Relaxed crystal structures

ZrCrGe (Pnma), relaxed in PBE:
{"group": "Pnma", "cell": {"a": 6.788, "b": 3.699, "c": 7.998}, "sites": [["Zr", "4c", 0.0395, 0.25, 0.6702], ["Cr", "4c", 0.1205, 0.25, 0.0535], ["Ge", "4c", 0.7567, 0.25, 0.138]]}

LiCrGe (F-43m), relaxed in PBE:
{"group": "F-43m", "cell": {"a": 5.911}, "sites": [["Cr", "4a", 0, 0, 0], ["Ge", "4c", 0.25, 0.25, 0.25], ["Li", "4b", 0.5, 0.5, 0.5]]}

LiCrC (F-43m), relaxed in PBE:
{"group": "F-43m", "cell": {"a": 4.806}, "sites": [["Cr", "4a", 0, 0, 0], ["C", "4c", 0.25, 0.25, 0.25], ["Li", "4b", 0.5, 0.5, 0.5]]}
